Relaxed structures: Cu3Au(111) on TaC(001) (rock salt structure)

The metal film is strained to fit the substrate, and the learned potential PET-MAD placed it. DFT then relaxed the substrate's upper half and the film's two nearest planes, with the rest of the film rigid.

The interface (20 Au, 48 C, 60 Cu and 48 Ta atoms), relaxed in r2SCAN+rVV10:
176
Lattice="6.2993 6.2993 0 -12.5986 6.2993 0 0 0 26.7126" pbc="T T F"
C -1.576 1.574 5.5
C 1.574 1.574 5.5
C -7.875 4.723 5.5
C -4.726 4.723 5.5
C -1.576 4.723 5.5
C 1.574 4.723 5.5
C 4.723 4.723 5.5
C -7.875 7.873 5.5
C -4.726 7.873 5.5
C -1.576 7.873 5.5
C 1.574 7.873 5.5
C -4.726 11.023 5.5
Ta -3.15 3.149 5.703
Ta -0.001 3.149 5.703
Ta 3.149 3.149 5.703
Ta -9.45 6.298 5.703
Ta -6.3 6.298 5.703
Ta -3.15 6.298 5.703
Ta -0.001 6.298 5.703
Ta 3.149 6.298 5.703
Ta 6.298 6.298 5.703
Ta -6.3 9.448 5.703
Ta -3.15 9.448 5.703
Ta -0.001 9.448 5.703
C 0 0 7.799
Ta -1.575 1.575 7.799
Ta 1.575 1.575 7.799
C -6.299 3.15 7.799
C -3.15 3.15 7.799
C 0 3.15 7.799
C 3.15 3.15 7.799
Ta -7.874 4.724 7.799
Ta -4.725 4.724 7.799
Ta -1.575 4.724 7.799
Ta 1.575 4.724 7.799
Ta 4.724 4.724 7.799
C -9.449 6.299 7.799
C -6.299 6.299 7.799
C -3.15 6.299 7.799
C 0 6.299 7.799
C 3.15 6.299 7.799
Ta -7.874 7.874 7.799
Ta -4.725 7.874 7.799
Ta -1.575 7.874 7.799
Ta 1.575 7.874 7.799
C -6.299 9.449 7.799
C -3.15 9.449 7.799
Ta -4.725 11.024 7.799
Ta -6.306 6.291 9.946
C -1.577 1.578 10.033
Ta -3.171 3.151 9.96
Ta 0 3.151 9.977
C -7.876 4.725 10.041
C 1.579 4.719 10.033
Ta -9.461 6.311 9.984
Ta -3.134 6.292 9.976
Ta -0.005 6.298 9.987
Ta 3.148 6.3 9.976
C -4.726 7.874 10.024
Ta -9.445 9.425 9.96
Ta 0.011 9.438 9.983
Ta -6.31 9.466 9.975
Ta -3.146 9.45 9.97
Ta -6.298 12.591 9.986
C 1.567 1.569 10.068
C -4.724 4.726 10.059
C -1.579 4.721 10.063
C 4.719 4.723 10.063
C -7.871 7.872 10.06
C -1.57 7.872 10.055
C 1.567 7.868 10.068
C -4.725 11.025 10.056
Ta -4.728 7.868 12.125
Ta -1.588 1.581 12.155
Ta 1.567 1.576 12.234
C -3.16 3.15 12.223
C -0.008 3.147 12.208
Ta -7.866 4.731 12.156
Ta -4.713 4.726 12.212
Ta -1.576 4.713 12.222
Ta 1.581 4.713 12.155
Ta 4.714 4.724 12.22
C -6.297 6.3 12.171
C 3.147 6.291 12.209
Ta -7.87 7.885 12.214
Ta -1.585 7.879 12.206
Ta 1.578 7.866 12.235
C -9.449 9.437 12.224
C -3.147 9.451 12.208
Ta -4.72 11.009 12.206
C -6.299 3.158 12.278
C -9.44 6.299 12.282
C -3.165 6.311 12.285
C 0.009 6.278 12.276
C 6.279 6.308 12.275
C -6.287 9.434 12.288
Cu -3.118 9.469 14.234
Cu -0.042 3.119 14.255
Cu -6.607 3.57 14.297
Cu -9.016 5.978 14.302
Cu 3.125 6.243 14.256
Cu -3.661 6.703 14.335
Cu -5.879 8.921 14.342
Cu -0.556 0.437 14.359
Cu 0.457 5.73 14.373
Au -6.332 6.252 14.496
Au -2.549 2.469 14.683
Au 2.491 3.727 14.669
Cu -4.339 4.4 14.919
Cu -1.933 4.998 14.888
Au -1.303 7.582 14.925
Cu -8.178 8.243 14.924
Cu -7.585 10.651 14.886
Au -5.003 11.281 14.927
Cu -10.92 7.601 14.959
Cu 1.317 7.972 14.957
Au -4.253 8.327 16.473
Cu -7.425 5.157 16.642
Cu -0.948 2.022 16.662
Cu 2.041 5.328 16.657
Au -0.4 4.534 16.814
Cu -4.939 5.853 16.829
Au 4.552 5.884 16.813
Cu -6.727 7.641 16.833
Cu 1.482 2.746 16.921
Au -5.57 3.299 16.867
Cu -2.957 3.878 16.928
Cu -2.428 6.426 16.908
Au -9.284 7.012 16.866
Cu 2.76 7.76 16.922
Cu -1.786 8.998 16.919
Cu -8.702 9.624 16.927
Cu -6.156 10.152 16.907
Cu -3.583 10.794 16.917
Cu -11.83 6.411 16.96
Cu 0.133 7.048 16.956
Au 0.352 1.591 19
Cu -4.057 2.851 18.999
Cu -1.538 3.481 18.999
Cu 0.982 4.111 18.999
Cu -5.947 4.741 18.999
Cu 3.502 4.741 18.999
Au -3.427 5.371 19
Cu -10.356 6.001 18.999
Cu -0.908 6.001 18.999
Cu -7.837 6.63 18.999
Au 1.612 6.631 19
Cu -5.317 7.26 18.999
Cu 4.132 7.26 18.999
Cu -2.797 7.89 18.999
Cu -9.727 8.52 18.999
Cu -0.278 8.52 18.999
Au -7.207 9.15 19
Cu -4.687 9.78 18.999
Au -2.167 10.41 19
Cu -6.577 11.67 18.999
Cu -0.698 0.541 21.145
Au -2.587 2.431 21.145
Cu -0.068 3.061 21.145
Cu -6.997 3.691 21.145
Au 2.452 3.691 21.145
Cu -4.477 4.321 21.145
Cu -1.958 4.951 21.145
Cu -8.887 5.581 21.145
Cu 0.562 5.581 21.145
Au -6.367 6.211 21.145
Cu 3.082 6.211 21.145
Cu -3.847 6.84 21.145
Cu -10.777 7.47 21.145
Au -1.328 7.47 21.145
Cu -8.257 8.1 21.145
Cu 1.192 8.1 21.145
Cu -5.737 8.73 21.145
Cu -3.217 9.36 21.145
Cu -7.627 10.62 21.145
Au -5.107 11.25 21.145

The substrate's slab alone (48 C and 48 Ta atoms), relaxed in r2SCAN+rVV10:
96
Lattice="6.2993 6.2993 0 -12.5986 6.2993 0 0 0 26.7126" pbc="T T F"
C -1.576 1.574 5.5
C 1.574 1.574 5.5
C -7.875 4.723 5.5
C -4.726 4.723 5.5
C -1.576 4.723 5.5
C 1.574 4.723 5.5
C 4.723 4.723 5.5
C -7.875 7.873 5.5
C -4.726 7.873 5.5
C -1.576 7.873 5.5
C 1.574 7.873 5.5
C -4.726 11.023 5.5
Ta -3.15 3.149 5.703
Ta -0.001 3.149 5.703
Ta 3.149 3.149 5.703
Ta -9.45 6.298 5.703
Ta -6.3 6.298 5.703
Ta -3.15 6.298 5.703
Ta -0.001 6.298 5.703
Ta 3.149 6.298 5.703
Ta 6.298 6.298 5.703
Ta -6.3 9.448 5.703
Ta -3.15 9.448 5.703
Ta -0.001 9.448 5.703
C 0 0 7.799
Ta -1.575 1.575 7.799
Ta 1.575 1.575 7.799
C -6.299 3.15 7.799
C -3.15 3.15 7.799
C 0 3.15 7.799
C 3.15 3.15 7.799
Ta -7.874 4.724 7.799
Ta -4.725 4.724 7.799
Ta -1.575 4.724 7.799
Ta 1.575 4.724 7.799
Ta 4.724 4.724 7.799
C -9.449 6.299 7.799
C -6.299 6.299 7.799
C -3.15 6.299 7.799
C 0 6.299 7.799
C 3.15 6.299 7.799
Ta -7.874 7.874 7.799
Ta -4.725 7.874 7.799
Ta -1.575 7.874 7.799
Ta 1.575 7.874 7.799
C -6.299 9.449 7.799
C -3.15 9.449 7.799
Ta -4.725 11.024 7.799
Ta 0 0.001 9.931
Ta -6.3 3.151 9.931
Ta -3.15 3.151 9.931
Ta 0 3.151 9.931
Ta 3.149 3.151 9.931
Ta -9.449 6.3 9.931
Ta -6.3 6.3 9.931
Ta -3.15 6.3 9.931
Ta 0 6.3 9.931
Ta 3.149 6.3 9.931
Ta -6.3 9.45 9.931
Ta -3.15 9.45 9.931
C -1.575 1.576 10.059
C 1.574 1.576 10.059
C -7.874 4.726 10.059
C -4.725 4.726 10.059
C -1.575 4.725 10.059
C 1.575 4.726 10.059
C 4.724 4.726 10.059
C -7.874 7.875 10.059
C -4.725 7.875 10.059
C -1.575 7.875 10.059
C 1.575 7.875 10.059
C -4.725 11.025 10.059
Ta -1.575 1.576 12.102
Ta 1.574 1.576 12.102
Ta -7.874 4.726 12.102
Ta -4.725 4.726 12.102
Ta -1.575 4.725 12.102
Ta 1.575 4.726 12.102
Ta 4.724 4.726 12.102
Ta -7.874 7.875 12.102
Ta -4.725 7.875 12.102
Ta -1.575 7.875 12.102
Ta 1.575 7.875 12.102
Ta -4.725 11.025 12.102
C 0 0.001 12.292
C -6.3 3.151 12.292
C -3.15 3.151 12.292
C 0 3.151 12.292
C 3.149 3.151 12.292
C -9.449 6.3 12.292
C -6.3 6.3 12.292
C -3.15 6.3 12.292
C 0 6.3 12.292
C 3.149 6.3 12.292
C -6.3 9.45 12.292
C -3.15 9.45 12.292

The strained film alone (20 Au and 60 Cu atoms), relaxed in r2SCAN+rVV10:
80
Lattice="6.2993 6.2993 0 -12.5986 6.2993 0 0 0 26.7126" pbc="T T F"
Cu -0.251 0.701 14.649
Au -2.163 2.569 14.557
Cu 0.371 3.147 14.643
Cu -6.625 3.844 14.645
Au 2.876 3.829 14.557
Cu -4.031 4.481 14.649
Cu -1.586 5.104 14.645
Cu -8.448 5.666 14.643
Cu 1.009 5.74 14.649
Au -5.943 6.348 14.557
Cu 3.454 6.364 14.645
Cu -3.408 6.926 14.643
Cu -10.405 7.624 14.645
Au -0.904 7.608 14.557
Cu 1.631 8.186 14.643
Cu -7.81 8.26 14.649
Cu -5.365 8.884 14.645
Cu -2.771 9.52 14.649
Cu -7.188 10.706 14.643
Au -4.683 11.388 14.557
Cu 1.805 2.76 16.749
Cu -7.014 5.279 16.749
Cu -1.974 6.539 16.749
Cu 3.065 7.799 16.749
Cu -5.754 10.319 16.749
Cu -0.723 2.124 16.753
Au -5.13 3.384 16.76
Cu -2.607 4.008 16.756
Au -0.09 4.643 16.76
Cu 2.432 5.268 16.756
Cu -4.502 5.904 16.753
Au 4.949 5.903 16.76
Cu -11.426 6.528 16.756
Au -8.909 7.163 16.76
Cu 0.537 7.164 16.753
Cu -6.387 7.788 16.756
Au -3.87 8.423 16.76
Cu -1.347 9.048 16.756
Cu -8.282 9.684 16.753
Cu -3.242 10.944 16.753
Cu -1.777 1.067 18.892
Au 0.743 1.697 18.892
Cu -3.667 2.956 18.892
Cu -1.147 3.586 18.892
Au -8.076 4.216 18.892
Cu 1.373 4.216 18.892
Cu -5.556 4.846 18.892
Cu 3.893 4.846 18.892
Au -3.037 5.476 18.892
Cu -9.966 6.106 18.892
Cu -0.517 6.106 18.892
Cu -7.446 6.736 18.892
Au 2.003 6.736 18.892
Cu -4.926 7.366 18.892
Cu -2.407 7.996 18.892
Cu -9.336 8.626 18.892
Cu 0.113 8.626 18.892
Au -6.816 9.256 18.892
Cu -4.296 9.886 18.892
Cu -6.186 11.775 18.892
Cu -0.307 0.647 21.038
Au -2.197 2.537 21.038
Cu 0.323 3.166 21.038
Cu -6.606 3.796 21.038
Au 2.843 3.796 21.038
Cu -4.086 4.426 21.038
Cu -1.567 5.056 21.038
Cu -8.496 5.686 21.038
Cu 0.953 5.686 21.038
Au -5.976 6.316 21.038
Cu 3.473 6.316 21.038
Cu -3.456 6.946 21.038
Cu -10.386 7.576 21.038
Au -0.937 7.576 21.038
Cu -7.866 8.206 21.038
Cu 1.583 8.206 21.038
Cu -5.346 8.836 21.038
Cu -2.827 9.466 21.038
Cu -7.236 10.726 21.038
Au -4.716 11.355 21.038
